Relaxed surfaces of ZnIr5Co2 (P-6m2)

Miller indices refer to the conventional cell with roughly a = 2.7 Å, c = 17.0 Å. A slab's termination, or an adsorbate's site, needn't be the most stable one. Unless it was free, the lattice is the bulk crystal's, which may come from another functional.

A (0001) slab (2 Co, 5 Ir and 1 Zn atoms, net moment 5.2 μB), relaxed in r2SCAN with the first 4 atoms held:
8
Lattice="2.7015 0 0 -1.3508 2.3396 0 0 0 29.201" pbc="T T F"
Zn 0 0 5.874
Ir 0 1.56 8.049
Ir 1.351 0.78 10.291
Co 0 1.56 12.339
Ir 1.351 0.78 14.427
Co 0 1.56 16.515
Ir 1.351 0.78 18.56
Ir 0 1.56 20.751

A (0001) slab with N added as an adsorbate (14 Co, 35 Ir, 1 N and 7 Zn atoms, net moment 34.3 μB), relaxed in r2SCAN with the first 28 atoms held:
57
Lattice="-1.3508 7.0188 0 -6.7538 2.3396 0 0 0 29.201" pbc="T T F"
Zn 0 0 5.874
Zn -4.052 2.34 5.874
Zn -1.351 2.34 5.874
Zn -5.403 4.679 5.874
Zn -2.702 4.679 5.874
Zn -6.754 7.019 5.874
Zn -4.052 7.019 5.874
Ir -2.702 1.56 8.049
Ir -6.754 3.899 8.049
Ir -4.052 3.899 8.049
Ir -1.351 3.899 8.049
Ir -5.403 6.239 8.049
Ir -2.702 6.239 8.049
Ir -6.754 8.579 8.049
Ir -1.351 0.78 10.291
Ir -5.403 3.119 10.291
Ir -2.702 3.119 10.291
Ir -6.754 5.459 10.291
Ir -4.052 5.459 10.291
Ir -1.351 5.459 10.291
Ir -5.403 7.799 10.291
Co -2.702 1.56 12.339
Co -6.754 3.899 12.339
Co -4.052 3.899 12.339
Co -1.351 3.899 12.339
Co -5.403 6.239 12.339
Co -2.702 6.239 12.339
Co -6.754 8.579 12.339
Ir -1.351 0.78 14.42
Ir -5.401 3.12 14.428
Ir -2.703 3.122 14.427
Ir -6.754 5.461 14.426
Ir -4.054 5.457 14.428
Ir -1.349 5.459 14.426
Ir -5.404 7.798 14.426
Co -2.71 1.569 16.505
Co -6.743 3.903 16.505
Co -4.052 3.9 16.521
Co -1.35 3.904 16.513
Co -5.408 6.238 16.513
Co -2.705 6.228 16.505
Co -6.75 8.576 16.513
Ir -1.351 0.78 18.494
Ir -5.418 3.125 18.569
Ir -2.698 3.105 18.569
Ir -6.758 5.442 18.555
Ir -4.041 5.47 18.569
Ir -1.364 5.473 18.555
Ir -5.385 7.805 18.555
Ir -1.352 3.95 20.74
Ir -5.445 6.214 20.739
Ir -6.71 8.555 20.74
Ir -2.748 1.594 20.846
Ir -6.701 3.924 20.846
Ir -4.052 3.9 20.763
Ir -2.707 6.182 20.846
N -1.35 0.781 21.914

A (0001) slab with N added as an adsorbate (14 Co, 35 Ir, 1 N and 7 Zn atoms, net moment 34.8 μB), relaxed in r2SCAN with the first 28 atoms held:
57
Lattice="-1.3508 7.0188 0 -6.7538 2.3396 0 0 0 29.201" pbc="T T F"
Zn 0 0 5.874
Zn -4.052 2.34 5.874
Zn -1.351 2.34 5.874
Zn -5.403 4.679 5.874
Zn -2.702 4.679 5.874
Zn -6.754 7.019 5.874
Zn -4.052 7.019 5.874
Ir -2.702 1.56 8.049
Ir -6.754 3.899 8.049
Ir -4.052 3.899 8.049
Ir -1.351 3.899 8.049
Ir -5.403 6.239 8.049
Ir -2.702 6.239 8.049
Ir -6.754 8.579 8.049
Ir -1.351 0.78 10.291
Ir -5.403 3.119 10.291
Ir -2.702 3.119 10.291
Ir -6.754 5.459 10.291
Ir -4.052 5.459 10.291
Ir -1.351 5.459 10.291
Ir -5.403 7.799 10.291
Co -2.702 1.56 12.339
Co -6.754 3.899 12.339
Co -4.052 3.899 12.339
Co -1.351 3.899 12.339
Co -5.403 6.239 12.339
Co -2.702 6.239 12.339
Co -6.754 8.579 12.339
Ir -1.35 0.78 14.426
Ir -5.403 3.119 14.426
Ir -2.702 3.119 14.43
Ir -6.755 5.458 14.426
Ir -4.051 5.459 14.426
Ir -1.351 5.46 14.426
Ir -5.403 7.8 14.426
Co -2.692 1.567 16.511
Co -6.75 3.908 16.515
Co -4.051 3.887 16.511
Co -1.362 3.904 16.511
Co -5.403 6.239 16.499
Co -2.71 6.238 16.515
Co -6.748 8.571 16.515
Ir -1.332 0.777 18.549
Ir -5.415 3.104 18.549
Ir -6.748 5.46 18.549
Ir -4.056 5.464 18.549
Ir -1.358 5.477 18.549
Ir -5.406 7.793 18.549
Ir -2.702 3.119 18.562
Ir -2.769 1.59 20.739
Ir -1.343 3.825 20.739
Ir -3.992 3.943 20.739
Ir -5.403 6.239 20.725
Ir -6.742 3.933 20.88
Ir -2.737 6.232 20.88
Ir -6.731 8.551 20.88
N 0 0 22.001

A (0001) slab with O added as an adsorbate (14 Co, 35 Ir, 1 O and 7 Zn atoms, net moment 33.7 μB), relaxed in r2SCAN with the first 28 atoms held:
57
Lattice="-1.3508 7.0188 0 -6.7538 2.3396 0 0 0 29.201" pbc="T T F"
Ir -2.702 1.56 5.95
Ir -6.754 3.899 5.95
Ir -4.052 3.899 5.95
Ir -1.351 3.899 5.95
Ir -5.403 6.239 5.95
Ir -2.702 6.239 5.95
Ir -6.754 8.579 5.95
Ir -1.351 0.78 8.141
Ir -5.403 3.119 8.141
Ir -2.702 3.119 8.141
Ir -6.754 5.459 8.141
Ir -4.052 5.459 8.141
Ir -1.351 5.459 8.141
Ir -5.403 7.799 8.141
Co -2.702 1.56 10.186
Co -6.754 3.899 10.186
Co -4.052 3.899 10.186
Co -1.351 3.899 10.186
Co -5.403 6.239 10.186
Co -2.702 6.239 10.186
Co -6.754 8.579 10.186
Ir -1.351 0.78 12.274
Ir -5.403 3.119 12.274
Ir -2.702 3.119 12.274
Ir -6.754 5.459 12.274
Ir -4.052 5.459 12.274
Ir -1.351 5.459 12.274
Ir -5.403 7.799 12.274
Co -2.702 1.56 14.345
Co -6.75 3.903 14.359
Co -4.057 3.9 14.359
Co -1.346 3.906 14.362
Co -5.401 6.234 14.359
Co -2.699 6.232 14.362
Co -6.762 8.58 14.362
Ir -1.349 0.784 16.381
Ir -5.41 3.122 16.425
Ir -2.706 3.119 16.381
Ir -6.749 5.464 16.425
Ir -4.051 5.452 16.425
Ir -1.351 5.459 16.437
Ir -5.4 7.795 16.381
Ir -2.702 1.56 18.575
Ir -6.766 3.9 18.658
Ir -4.047 3.889 18.658
Ir -1.37 3.885 18.653
Ir -5.397 6.249 18.658
Ir -2.704 6.262 18.653
Ir -6.732 8.569 18.653
Zn -5.403 4.679 20.813
Zn -2.697 4.743 20.789
Zn -6.812 6.991 20.789
Zn -8.051 9.322 20.789
Zn -4.124 2.401 20.876
Zn -1.262 2.371 20.876
Zn -4.07 6.926 20.876
O -2.702 1.56 21.854
